Relaxed point defects in Ba11Te9Cl4 (R-3m)

Each is one defect in a periodic cell, named by the atoms that it adds and removes. Nearby atoms may have rearranged, and its site needn't be the most stable one. Unless it was free, the lattice is the bulk crystal's, which may come from another functional.

One Cl vacancy (Ba44Cl15Te36, charge +1), relaxed in r2SCAN+rVV10:
95
Lattice="-9.9888 0 0 -4.9944 -8.6506 0 -4.9944 -2.8835 44.9443" pbc="T T T"
Te -7.499 -4.325 0.023
Te -2.505 -4.325 0.024
Te -5.002 -0.002 0.025
Te -0.007 -0.001 0.015
Ba -9.993 -5.763 1.987
Ba -4.997 -5.766 1.98
Ba -7.498 -1.435 1.98
Ba -2.496 -1.435 1.98
Te -5.003 -2.882 4.045
Te -12.493 -7.208 4.06
Te -7.502 -7.205 4.062
Te -9.996 -2.887 4.062
Ba -9.992 -8.666 5.985
Ba -14.983 -8.642 6.002
Ba -12.509 -4.306 5.985
Ba -7.472 -4.304 5.984
Te -9.998 -5.762 8.004
Te -5.002 -5.799 8.105
Te -7.527 -1.42 8.103
Te -2.477 -1.418 8.097
Ba -12.413 -7.155 9.994
Ba -7.559 -7.158 9.992
Ba -9.989 -2.948 9.992
Ba -4.994 -2.871 10.085
Cl -9.991 -8.617 11.21
Cl -12.467 -4.328 11.208
Cl -7.526 -4.335 11.205
Cl -12.694 -7.32 13.117
Cl -7.289 -7.32 13.114
Cl -9.991 -2.645 13.115
Cl -5.004 -2.883 13.237
Ba -10.003 -8.649 14.393
Ba -12.494 -4.333 14.394
Ba -7.513 -4.336 14.392
Ba -14.995 -8.655 14.712
Te -9.993 -5.766 16.354
Te -4.998 -5.705 16.453
Te -7.444 -1.469 16.453
Te -2.549 -1.464 16.455
Ba -12.475 -7.201 18.493
Ba -7.515 -7.201 18.492
Ba -9.996 -2.902 18.49
Ba -5.002 -2.886 18.53
Te -14.984 -8.646 20.418
Te -9.99 -8.635 20.464
Te -12.475 -4.33 20.463
Te -7.507 -4.329 20.461
Ba -17.477 -10.089 22.504
Ba -12.498 -10.091 22.503
Ba -14.989 -5.776 22.502
Ba -9.993 -5.769 22.521
Te -12.49 -7.21 24.478
Te -7.49 -7.209 24.48
Te -9.99 -2.88 24.479
Te -4.993 -2.88 24.468
Ba -14.984 -8.651 26.515
Ba -9.99 -8.651 26.512
Ba -12.487 -4.326 26.512
Ba -7.491 -4.325 26.512
Te -17.478 -10.09 28.493
Te -12.48 -10.09 28.492
Te -14.979 -5.763 28.492
Te -9.984 -5.764 28.49
Ba -12.478 -7.202 30.532
Ba -7.484 -7.202 30.532
Ba -9.981 -2.877 30.531
Ba -4.986 -2.877 30.533
Cl -14.981 -8.648 31.669
Cl -9.986 -8.648 31.67
Cl -12.483 -4.323 31.67
Cl -7.489 -4.323 31.669
Cl -12.488 -7.211 33.738
Cl -7.493 -7.211 33.737
Cl -9.991 -2.885 33.737
Cl -4.996 -2.885 33.738
Ba -14.991 -8.657 34.876
Ba -9.996 -8.657 34.875
Ba -12.493 -4.331 34.876
Ba -7.499 -4.332 34.875
Te -17.485 -10.095 36.92
Te -12.489 -10.095 36.919
Te -14.988 -5.769 36.919
Te -9.993 -5.77 36.92
Ba -12.488 -7.209 38.902
Ba -7.49 -7.21 38.901
Ba -9.99 -2.88 38.901
Ba -4.995 -2.883 38.899
Te -9.99 -8.651 40.939
Te -14.984 -8.65 40.936
Te -12.489 -4.324 40.939
Te -7.492 -4.325 40.938
Ba -17.472 -10.084 42.905
Ba -12.493 -10.085 42.905
Ba -14.983 -5.772 42.905
Ba -9.989 -5.764 42.911

One Te vacancy (Ba44Cl16Te35, charge +2), relaxed in r2SCAN+rVV10:
95
Lattice="-9.9888 0 0 -4.9944 -8.6506 0 -4.9944 -2.8835 44.9443" pbc="T T T"
Te -9.994 -8.649 -0.004
Te -7.498 -4.325 -0.003
Te -2.503 -4.324 -0.003
Ba -9.997 -5.769 2.034
Ba -5.002 -5.622 2.146
Ba -7.365 -1.52 2.149
Ba -2.661 -1.534 2.163
Te -12.515 -7.222 3.94
Te -7.465 -7.229 3.925
Te -9.996 -2.843 3.921
Te -5.01 -2.892 4.111
Ba -14.992 -8.654 6.096
Ba -10.002 -8.627 6.138
Ba -12.472 -4.347 6.137
Ba -7.536 -4.349 6.137
Te -9.995 -5.766 8.036
Te -5.002 -5.769 7.99
Te -7.501 -1.443 7.991
Te -2.497 -1.439 7.995
Ba -12.5 -7.212 10.133
Ba -7.481 -7.209 10.136
Ba -9.988 -2.869 10.137
Ba -4.994 -2.879 10.114
Cl -14.988 -8.65 11.178
Cl -9.994 -8.648 11.153
Cl -12.49 -4.326 11.153
Cl -7.494 -4.324 11.155
Cl -12.491 -7.211 13.247
Cl -7.495 -7.21 13.249
Cl -9.993 -2.885 13.249
Cl -4.997 -2.884 13.237
Ba -14.994 -8.659 14.477
Ba -10 -8.66 14.466
Ba -12.499 -4.333 14.467
Ba -7.5 -4.332 14.467
Te -9.992 -5.768 16.442
Te -4.997 -5.768 16.443
Te -7.494 -1.444 16.444
Te -2.501 -1.444 16.445
Ba -12.49 -7.211 18.477
Ba -7.496 -7.211 18.477
Ba -9.993 -2.887 18.478
Ba -4.999 -2.887 18.478
Te -14.984 -8.651 20.464
Te -9.99 -8.651 20.465
Te -12.487 -4.325 20.465
Te -7.493 -4.326 20.464
Ba -9.988 -5.766 22.472
Ba -4.995 -5.767 22.471
Ba -12.485 -1.442 22.472
Ba -7.492 -1.443 22.471
Te -12.485 -7.208 24.479
Te -7.491 -7.209 24.479
Te -9.988 -2.883 24.48
Te -4.993 -2.883 24.479
Ba -14.979 -8.648 26.465
Ba -9.984 -8.647 26.466
Ba -12.481 -4.322 26.466
Ba -7.488 -4.323 26.466
Te -17.476 -10.09 28.5
Te -12.485 -10.091 28.499
Te -14.981 -5.768 28.499
Te -9.986 -5.766 28.502
Ba -12.478 -7.202 30.476
Ba -7.48 -7.202 30.476
Ba -9.979 -2.875 30.476
Ba -4.984 -2.876 30.465
Cl -14.982 -8.651 31.705
Cl -9.987 -8.651 31.693
Cl -12.485 -4.325 31.693
Cl -7.489 -4.325 31.694
Cl -12.489 -7.212 33.786
Cl -7.493 -7.21 33.787
Cl -9.989 -2.887 33.788
Cl -4.996 -2.885 33.763
Ba -14.989 -8.657 34.827
Ba -9.995 -8.666 34.805
Ba -12.501 -4.326 34.806
Ba -7.485 -4.325 34.808
Te -17.487 -10.095 36.946
Te -9.991 -5.768 36.906
Te -12.482 -10.092 36.951
Te -14.982 -5.766 36.95
Ba -12.449 -7.185 38.803
Ba -7.516 -7.188 38.801
Ba -9.984 -2.909 38.799
Ba -4.992 -2.881 38.845
Te -14.978 -8.644 40.827
Te -9.992 -8.693 41.021
Te -12.522 -4.306 41.017
Te -7.472 -4.313 41
Ba -17.326 -9.999 42.775
Ba -12.622 -10.016 42.79
Ba -14.986 -5.912 42.792
Ba -9.991 -5.765 42.905

One Ba vacancy (Ba43Cl16Te36, charge -2), loosely relaxed in r2SCAN+rVV10:
95
Lattice="-9.9888 0 0 -4.9944 -8.6506 0 -4.9944 -2.8835 44.9443" pbc="T T T"
Ba -9.991 -5.77 2.049
Ba -4.997 -5.769 2.051
Ba -7.494 -1.445 2.051
Ba -2.502 -1.445 2.051
Te -12.484 -7.206 3.97
Te -7.488 -7.205 3.969
Te -9.985 -2.879 3.968
Te -4.994 -2.882 3.973
Ba -14.988 -8.656 6.095
Ba -9.994 -8.649 6.09
Ba -12.485 -4.333 6.09
Ba -7.502 -4.333 6.088
Te -9.99 -5.768 7.996
Te -4.998 -5.771 7.959
Te -7.496 -1.445 7.958
Te -2.498 -1.443 7.962
Ba -4.991 -2.881 10.049
Ba -12.49 -7.21 10.169
Ba -7.478 -7.209 10.17
Ba -9.983 -2.87 10.171
Cl -14.982 -8.649 11.041
Cl -9.986 -8.699 11.086
Cl -12.527 -4.299 11.089
Cl -7.445 -4.298 11.092
Cl -12.36 -7.138 13.214
Cl -7.628 -7.132 13.214
Cl -9.987 -3.043 13.216
Cl -4.991 -2.881 13.203
Ba -9.995 -8.661 14.439
Ba -12.499 -4.327 14.44
Ba -7.474 -4.32 14.448
Te -9.99 -5.768 16.515
Te -4.989 -5.708 16.531
Te -7.434 -1.472 16.53
Te -2.551 -1.474 16.523
Ba -7.441 -7.228 18.338
Ba -9.982 -2.826 18.335
Ba -12.514 -7.225 18.35
Ba -4.987 -2.88 18.465
Te -14.986 -8.653 20.523
Te -9.986 -8.617 20.542
Te -12.454 -4.344 20.542
Te -7.528 -4.348 20.535
Ba -17.469 -10.086 22.409
Ba -9.982 -5.763 22.434
Ba -4.988 -5.761 22.405
Ba -7.485 -1.438 22.406
Te -12.49 -7.214 24.546
Te -7.483 -7.212 24.545
Te -9.986 -2.879 24.546
Te -4.994 -2.887 24.535
Ba -9.983 -8.647 26.442
Ba -12.481 -4.322 26.442
Ba -7.484 -4.321 26.443
Ba -14.978 -8.647 26.45
Te -17.489 -10.099 28.534
Te -12.488 -10.099 28.534
Te -14.988 -5.768 28.534
Te -9.992 -5.771 28.53
Ba -12.479 -7.203 30.494
Ba -7.485 -7.204 30.494
Ba -9.983 -2.878 30.494
Ba -4.988 -2.878 30.498
Cl -14.983 -8.652 31.711
Cl -9.99 -8.65 31.713
Cl -12.486 -4.328 31.713
Cl -7.493 -4.327 31.712
Cl -12.488 -7.211 33.759
Cl -7.493 -7.211 33.758
Cl -9.991 -2.886 33.758
Cl -4.996 -2.886 33.759
Ba -14.99 -8.657 34.874
Ba -9.996 -8.657 34.875
Ba -12.492 -4.332 34.874
Ba -7.499 -4.332 34.874
Te -17.483 -10.095 36.914
Te -12.488 -10.094 36.913
Te -14.986 -5.769 36.914
Te -9.992 -5.769 36.914
Ba -12.486 -7.21 38.922
Ba -7.491 -7.209 38.921
Ba -9.988 -2.884 38.921
Ba -4.994 -2.884 38.921
Te -14.978 -8.647 40.91
Te -9.983 -8.647 40.909
Te -12.48 -4.321 40.909
Te -7.485 -4.322 40.909
Ba -17.48 -10.093 42.953
Ba -12.485 -10.093 42.954
Ba -14.982 -5.767 42.954
Ba -9.988 -5.767 42.952
Te -19.972 -11.53 44.912
Te -14.979 -11.531 44.911
Te -12.481 -7.204 44.911
Te -7.487 -7.205 44.911

One interstitial Te atom (Ba44Cl16Te37, charge -2), relaxed in r2SCAN+rVV10:
97
Lattice="-9.9888 0 0 -4.9944 -8.6506 0 -4.9944 -2.8835 44.9443" pbc="T T T"
Ba -10.002 -5.775 1.95
Ba -5.006 -5.771 1.968
Ba -7.499 -1.454 1.967
Ba -2.517 -1.456 1.965
Te -12.485 -7.209 3.838
Te -7.503 -7.21 3.833
Te -9.995 -2.891 3.832
Te -5.002 -2.888 3.867
Ba -14.993 -8.658 5.951
Ba -10.002 -8.642 5.977
Ba -12.48 -4.347 5.976
Ba -7.528 -4.348 5.97
Te -5.006 -5.841 7.806
Te -7.563 -1.413 7.808
Te -2.437 -1.408 7.822
Te -9.999 -5.775 7.858
Ba -4.996 -2.882 9.55
Ba -7.597 -7.152 10.205
Ba -12.377 -7.145 10.209
Ba -9.991 -3.001 10.201
Cl -14.978 -8.647 10.835
Cl -10.003 -9.05 11.088
Cl -12.841 -4.138 11.089
Cl -7.145 -4.129 11.087
Te -9.988 -5.765 12.235
Cl -12.831 -7.399 13.387
Cl -7.133 -7.389 13.388
Cl -9.974 -2.478 13.383
Cl -4.996 -2.881 13.634
Ba -9.985 -8.53 14.273
Ba -12.381 -4.378 14.271
Ba -7.596 -4.382 14.264
Ba -14.979 -8.648 14.929
Te -9.976 -5.757 16.621
Te -4.985 -5.689 16.671
Te -7.418 -1.469 16.664
Te -2.555 -1.471 16.656
Ba -12.448 -7.183 18.501
Ba -7.494 -7.184 18.496
Ba -9.974 -2.888 18.495
Ba -4.985 -2.874 18.525
Te -14.977 -8.645 20.604
Te -9.979 -8.638 20.638
Te -12.471 -4.322 20.637
Te -7.491 -4.324 20.629
Ba -17.459 -10.078 22.509
Ba -12.479 -10.079 22.507
Ba -14.97 -5.762 22.507
Ba -9.977 -5.758 22.525
Te -12.489 -7.212 24.61
Te -7.484 -7.208 24.612
Te -9.984 -2.88 24.612
Te -4.991 -2.882 24.6
Ba -14.975 -8.646 26.52
Ba -9.982 -8.65 26.511
Ba -12.482 -4.319 26.511
Ba -7.478 -4.317 26.512
Te -17.479 -10.094 28.564
Te -12.483 -10.094 28.567
Te -14.981 -5.768 28.568
Te -9.987 -5.769 28.561
Ba -12.476 -7.203 30.532
Ba -7.483 -7.203 30.532
Ba -9.98 -2.877 30.532
Ba -4.985 -2.877 30.534
Cl -14.981 -8.65 31.706
Cl -9.986 -8.65 31.707
Cl -12.483 -4.325 31.707
Cl -7.49 -4.326 31.706
Cl -12.49 -7.211 33.744
Cl -7.496 -7.212 33.744
Cl -9.993 -2.886 33.744
Cl -4.999 -2.887 33.744
Ba -14.994 -8.658 34.88
Ba -9.999 -8.659 34.881
Ba -12.497 -4.333 34.881
Ba -7.503 -4.334 34.88
Te -17.485 -10.095 36.882
Te -12.494 -10.095 36.882
Te -14.989 -5.771 36.883
Te -9.995 -5.77 36.884
Ba -12.497 -7.215 38.904
Ba -7.5 -7.215 38.903
Ba -9.999 -2.887 38.903
Ba -5.002 -2.888 38.901
Te -14.99 -8.652 40.849
Te -9.995 -8.652 40.845
Te -12.493 -4.326 40.845
Te -7.495 -4.326 40.845
Ba -17.496 -10.1 42.905
Ba -12.496 -10.099 42.907
Ba -14.994 -5.773 42.908
Ba -10.001 -5.774 42.9
Te -12.488 -7.208 44.816
Te -7.503 -7.21 44.812
Te -9.998 -2.89 44.811
Te -5.001 -2.885 44.821

One interstitial Ba atom (Ba45Cl16Te36, charge +2), relaxed in r2SCAN+rVV10:
97
Lattice="-9.9888 0 0 -4.9944 -8.6506 0 -4.9944 -2.8835 44.9443" pbc="T T T"
Ba -9.977 -5.754 1.849
Ba -4.981 -5.745 1.873
Ba -7.469 -1.434 1.873
Ba -2.497 -1.436 1.869
Te -12.465 -7.195 3.977
Te -7.502 -7.198 3.97
Te -9.988 -2.891 3.971
Te -4.991 -2.881 4.009
Ba -14.972 -8.637 5.8
Ba -9.974 -8.625 5.862
Ba -12.459 -4.32 5.863
Ba -7.496 -4.322 5.857
Te -4.996 -5.741 7.953
Te -7.472 -1.453 7.955
Te -2.511 -1.449 7.963
Te -9.994 -5.771 8.214
Ba -12.634 -7.289 9.84
Ba -7.325 -7.28 9.84
Ba -9.973 -2.702 9.838
Ba -4.979 -2.869 9.942
Cl -9.989 -8.624 11.2
Cl -12.469 -4.339 11.203
Cl -7.505 -4.332 11.206
Cl -14.986 -8.656 11.311
Ba -9.989 -5.767 12.236
Cl -4.994 -2.879 13.169
Cl -12.475 -7.202 13.272
Cl -7.51 -7.193 13.279
Cl -9.986 -2.91 13.282
Ba -15.002 -8.666 14.541
Ba -10.01 -8.831 14.639
Ba -12.655 -4.257 14.637
Ba -7.345 -4.246 14.641
Te -9.993 -5.767 16.268
Te -4.998 -5.794 16.53
Te -7.515 -1.433 16.527
Te -2.492 -1.438 16.517
Ba -12.486 -7.213 18.617
Ba -7.522 -7.218 18.613
Ba -10.009 -2.909 18.613
Ba -5.011 -2.897 18.673
Te -14.99 -8.654 20.47
Te -9.998 -8.646 20.503
Te -12.485 -4.336 20.503
Te -7.516 -4.34 20.498
Ba -17.483 -10.097 22.604
Ba -12.51 -10.1 22.601
Ba -14.999 -5.789 22.601
Ba -10.003 -5.78 22.622
Te -12.495 -7.216 24.508
Te -7.492 -7.214 24.512
Te -9.993 -2.885 24.51
Te -4.999 -2.887 24.487
Ba -14.989 -8.657 26.59
Ba -9.996 -8.66 26.582
Ba -12.496 -4.331 26.582
Ba -7.494 -4.33 26.584
Te -17.484 -10.097 28.514
Te -12.485 -10.094 28.514
Te -14.984 -5.767 28.514
Te -9.99 -5.769 28.511
Ba -12.481 -7.205 30.57
Ba -7.488 -7.206 30.57
Ba -9.985 -2.881 30.57
Ba -4.991 -2.881 30.572
Cl -14.984 -8.651 31.669
Cl -9.989 -8.652 31.671
Cl -12.486 -4.326 31.671
Cl -7.493 -4.326 31.671
Cl -12.488 -7.211 33.74
Cl -7.494 -7.21 33.739
Cl -9.991 -2.884 33.739
Cl -4.997 -2.885 33.741
Ba -14.991 -8.656 34.876
Ba -9.996 -8.657 34.877
Ba -12.493 -4.332 34.877
Ba -7.5 -4.331 34.877
Te -17.48 -10.091 36.898
Te -12.488 -10.091 36.899
Te -14.985 -5.767 36.899
Te -9.99 -5.768 36.901
Ba -12.484 -7.206 38.862
Ba -7.486 -7.206 38.862
Ba -9.985 -2.877 38.862
Ba -4.991 -2.878 38.858
Te -14.978 -8.646 40.912
Te -9.984 -8.647 40.904
Te -12.484 -4.32 40.904
Te -7.484 -4.32 40.908
Ba -17.476 -10.084 42.836
Ba -12.474 -10.083 42.838
Ba -14.973 -5.756 42.839
Ba -9.981 -5.758 42.831
Te -19.971 -11.528 44.93
Te -12.476 -7.2 44.914
Te -7.491 -7.202 44.909
Te -9.986 -2.881 44.909

Cl in place of one Te atom (Ba44Cl17Te35, charge +1), relaxed in r2SCAN+rVV10:
96
Lattice="-9.9888 0 0 -4.9944 -8.6506 0 -4.9944 -2.8835 44.9443" pbc="T T T"
Te -9.993 -8.649 -0.004
Te -7.496 -4.325 0.001
Te -2.5 -4.324 -0.002
Cl -0.003 -0.002 -0.003
Ba -9.995 -5.77 2.03
Ba -5.006 -5.769 2.011
Ba -2.518 -1.451 2.029
Ba -7.5 -1.447 2.014
Te -12.511 -7.217 3.96
Te -7.477 -7.22 3.96
Te -9.995 -2.861 3.961
Te -5.001 -2.882 3.953
Ba -14.994 -8.654 6.062
Ba -9.998 -8.651 6.051
Ba -12.495 -4.329 6.052
Ba -7.502 -4.331 6.052
Te -9.994 -5.765 7.989
Te -4.999 -5.761 7.991
Te -7.491 -1.445 7.99
Te -2.507 -1.444 7.995
Ba -12.485 -7.204 10.083
Ba -7.487 -7.203 10.082
Ba -9.985 -2.875 10.083
Ba -4.992 -2.878 10.085
Cl -14.983 -8.646 11.172
Cl -9.989 -8.644 11.172
Cl -12.484 -4.323 11.172
Cl -7.494 -4.323 11.173
Cl -12.488 -7.209 13.244
Cl -7.493 -7.21 13.243
Cl -9.991 -2.883 13.243
Cl -4.996 -2.883 13.244
Ba -14.991 -8.656 14.44
Ba -9.996 -8.656 14.44
Ba -12.494 -4.331 14.439
Ba -7.5 -4.331 14.438
Te -9.99 -5.767 16.438
Te -4.997 -5.768 16.438
Te -7.494 -1.443 16.438
Te -2.498 -1.442 16.437
Ba -12.488 -7.211 18.466
Ba -7.495 -7.213 18.465
Ba -9.993 -2.884 18.465
Ba -4.996 -2.884 18.465
Te -14.984 -8.651 20.463
Te -9.99 -8.651 20.463
Te -12.487 -4.326 20.463
Te -7.493 -4.326 20.464
Ba -12.485 -10.089 22.472
Ba -14.981 -5.768 22.473
Ba -9.991 -5.769 22.472
Ba -2.498 -1.441 22.471
Te -12.485 -7.208 24.483
Te -7.491 -7.208 24.482
Te -9.988 -2.884 24.482
Te -4.994 -2.884 24.482
Ba -14.98 -8.647 26.478
Ba -9.987 -8.649 26.477
Ba -12.484 -4.325 26.478
Ba -7.488 -4.324 26.478
Te -17.479 -10.092 28.507
Te -12.485 -10.092 28.508
Te -14.982 -5.766 28.509
Te -9.988 -5.766 28.508
Ba -12.479 -7.203 30.506
Ba -7.485 -7.203 30.505
Ba -9.982 -2.878 30.505
Ba -4.987 -2.877 30.505
Cl -14.983 -8.651 31.7
Cl -9.988 -8.651 31.701
Cl -12.487 -4.325 31.701
Cl -7.49 -4.325 31.7
Cl -12.487 -7.211 33.773
Cl -7.497 -7.211 33.772
Cl -9.992 -2.89 33.771
Cl -4.998 -2.887 33.773
Ba -14.991 -8.658 34.858
Ba -9.994 -8.659 34.861
Ba -12.493 -4.33 34.861
Ba -7.497 -4.331 34.86
Te -17.475 -10.09 36.949
Te -12.491 -10.088 36.951
Te -14.982 -5.774 36.952
Te -9.988 -5.768 36.954
Ba -12.477 -7.203 38.896
Ba -7.492 -7.207 38.894
Ba -9.988 -2.881 38.894
Ba -4.988 -2.877 38.885
Te -9.99 -8.673 40.984
Te -14.984 -8.649 40.992
Te -12.509 -4.313 40.982
Te -7.474 -4.314 40.979
Ba -17.469 -10.081 42.913
Ba -12.483 -10.083 42.929
Ba -14.977 -5.761 42.933
Ba -9.992 -5.766 42.913
